Relaxed surfaces of K2HoCl5 (Pnma)

Miller indices refer to the conventional cell with roughly a = 12.4 Å, b = 8.4 Å, c = 7.8 Å. A slab's termination, or an adsorbate's site, needn't be the most stable one. Unless it was free, the lattice is the bulk crystal's, which may come from another functional.

A (101) slab (40 Cl, 8 Ho and 16 K atoms), relaxed in r2SCAN+rVV10:
64
Lattice="8.4802 0 0 0 14.6714 0 0 0 27.8413" pbc="T T F"
Cl 2.12 3.996 7.798
Cl 6.36 11.012 7.794
Cl 2.12 0.532 8.177
K 0.061 6.117 8.266
K 4.179 6.117 8.266
Cl 6.36 0.596 8.701
K 0.021 13.096 8.897
K 4.219 13.096 8.897
Cl 0.392 9.295 9.033
Cl 3.849 9.295 9.033
Ho 2.12 2.408 9.974
Cl 4.622 3.556 9.96
Cl 8.099 3.556 9.96
Ho 6.36 9.725 10.071
Cl 6.36 7.037 10.158
Cl 2.12 6.621 10.372
Ho 6.36 1.695 11.038
Cl 2.12 11.8 11.015
Cl 6.36 12.191 10.968
Cl 0.386 0.652 11.239
Cl 3.854 0.652 11.239
Ho 2.12 9.164 11.168
Cl 4.618 9.473 12.194
Cl 8.103 9.473 12.194
K 4.272 5.737 12.438
K 8.448 5.737 12.438
Cl 2.12 3.455 12.477
Cl 6.36 3.556 12.975
Cl 6.36 0.239 13.312
K 4.305 12.636 13.254
K 8.415 12.636 13.254
Cl 2.12 7.768 13.468
Cl 6.36 6.903 14.374
Cl 2.12 14.432 14.53
K 0.065 2.035 14.588
K 4.175 2.035 14.588
Cl 2.12 11.116 14.866
K 0.032 8.934 15.404
K 4.208 8.934 15.404
Cl 6.36 11.217 15.364
Cl 0.377 5.199 15.647
Cl 3.863 5.199 15.647
Cl 4.626 14.02 16.602
Cl 8.094 14.02 16.602
Ho 6.36 5.508 16.673
Cl 6.36 2.871 16.826
Ho 2.12 12.976 16.803
Cl 2.12 2.481 16.873
Cl 6.36 8.05 17.47
Cl 2.12 7.634 17.684
Ho 2.12 4.947 17.771
Cl 0.382 11.115 17.881
Cl 3.858 11.115 17.881
Ho 6.36 12.264 17.867
Cl 4.632 5.376 18.809
Cl 8.089 5.376 18.809
K 4.261 1.575 18.944
K 8.459 1.575 18.944
Cl 2.12 14.076 19.141
K 4.301 8.555 19.575
K 8.419 8.555 19.575
Cl 6.36 14.139 19.665
Cl 2.12 3.659 20.048
Cl 6.36 10.675 20.044

A (101) slab with CO added as an adsorbate (1 C, 40 Cl, 8 Ho, 16 K and 1 O atoms), relaxed in r2SCAN+rVV10 with the first 44 atoms held:
66
Lattice="8.4802 0 0 0 14.6714 0 0 0 27.8413" pbc="T T F"
Cl 2.12 3.996 6.548
Cl 6.36 11.012 6.544
Cl 2.12 0.532 6.927
K 0.061 6.117 7.016
K 4.179 6.117 7.016
Cl 6.36 0.596 7.451
K 0.021 13.096 7.647
K 4.219 13.096 7.647
Cl 0.392 9.295 7.783
Cl 3.849 9.295 7.783
Ho 2.12 2.408 8.724
Cl 4.622 3.556 8.71
Cl 8.099 3.556 8.71
Ho 6.36 9.725 8.821
Cl 6.36 7.037 8.908
Cl 2.12 6.621 9.122
Cl 6.36 12.191 9.718
Ho 6.36 1.695 9.788
Cl 2.12 11.8 9.765
Ho 2.12 9.164 9.918
Cl 0.386 0.652 9.989
Cl 3.854 0.652 9.989
Cl 4.618 9.473 10.944
Cl 8.103 9.473 10.944
Cl 2.12 3.455 11.227
K 4.272 5.737 11.188
K 8.448 5.737 11.188
Cl 6.36 3.556 11.725
K 4.305 12.636 12.004
K 8.415 12.636 12.004
Cl 6.36 0.239 12.062
Cl 2.12 7.768 12.218
Cl 6.36 6.903 13.124
K 0.065 2.035 13.338
K 4.175 2.035 13.338
Cl 2.12 14.432 13.28
Cl 2.12 11.116 13.616
Cl 6.36 11.217 14.114
K 0.032 8.934 14.154
K 4.208 8.934 14.154
Cl 0.377 5.199 14.397
Cl 3.863 5.199 14.397
Cl 4.626 14.02 15.352
Cl 8.094 14.02 15.352
Ho 6.36 5.509 15.423
Ho 2.12 12.982 15.548
Cl 2.12 2.48 15.621
Cl 6.36 2.869 15.571
Cl 6.358 8.048 16.23
Cl 2.12 7.628 16.408
Ho 2.12 4.946 16.519
Cl 0.387 11.124 16.641
Cl 3.853 11.125 16.642
Ho 6.36 12.264 16.617
Cl 4.631 5.368 17.556
Cl 8.089 5.368 17.556
K 4.267 1.59 17.695
K 8.453 1.591 17.696
Cl 2.12 14.099 17.877
K 4.268 8.548 18.332
K 8.448 8.541 18.329
Cl 6.36 14.138 18.414
Cl 2.12 3.655 18.798
Cl 6.361 10.671 18.795
C 2.099 10.622 19.662
O 2.093 11.637 20.141

A (101) slab with CO added as an adsorbate (1 C, 40 Cl, 8 Ho, 16 K and 1 O atoms), relaxed in r2SCAN+rVV10 with the first 44 atoms held:
66
Lattice="8.4802 0 0 0 14.6714 0 0 0 27.8413" pbc="T T F"
Cl 2.12 3.996 6.548
Cl 6.36 11.012 6.544
Cl 2.12 0.532 6.927
K 0.061 6.117 7.016
K 4.179 6.117 7.016
Cl 6.36 0.596 7.451
K 0.021 13.096 7.647
K 4.219 13.096 7.647
Cl 0.392 9.295 7.783
Cl 3.849 9.295 7.783
Ho 2.12 2.408 8.724
Cl 4.622 3.556 8.71
Cl 8.099 3.556 8.71
Ho 6.36 9.725 8.821
Cl 6.36 7.037 8.908
Cl 2.12 6.621 9.122
Cl 6.36 12.191 9.718
Ho 6.36 1.695 9.788
Cl 2.12 11.8 9.765
Ho 2.12 9.164 9.918
Cl 0.386 0.652 9.989
Cl 3.854 0.652 9.989
Cl 4.618 9.473 10.944
Cl 8.103 9.473 10.944
Cl 2.12 3.455 11.227
K 4.272 5.737 11.188
K 8.448 5.737 11.188
Cl 6.36 3.556 11.725
K 4.305 12.636 12.004
K 8.415 12.636 12.004
Cl 6.36 0.239 12.062
Cl 2.12 7.768 12.218
Cl 6.36 6.903 13.124
K 0.065 2.035 13.338
K 4.175 2.035 13.338
Cl 2.12 14.432 13.28
Cl 2.12 11.116 13.616
Cl 6.36 11.217 14.114
K 0.032 8.934 14.154
K 4.208 8.934 14.154
Cl 0.377 5.199 14.397
Cl 3.863 5.199 14.397
Cl 4.626 14.02 15.352
Cl 8.094 14.02 15.352
Ho 6.36 5.51 15.426
Ho 2.12 12.975 15.546
Cl 2.12 2.477 15.625
Cl 6.36 2.871 15.578
Cl 6.362 8.051 16.231
Cl 2.12 7.632 16.42
Ho 2.12 4.947 16.521
Cl 0.38 11.117 16.624
Cl 3.861 11.116 16.622
Ho 6.36 12.264 16.613
Cl 4.629 5.374 17.558
Cl 8.091 5.374 17.558
K 4.26 1.576 17.7
K 8.461 1.576 17.701
Cl 2.12 14.054 17.897
K 4.277 8.562 18.332
K 8.447 8.568 18.334
Cl 6.36 14.139 18.413
Cl 2.121 3.653 18.798
Cl 6.359 10.684 18.8
O 2.145 10.349 19.603
C 2.166 11.369 20.096
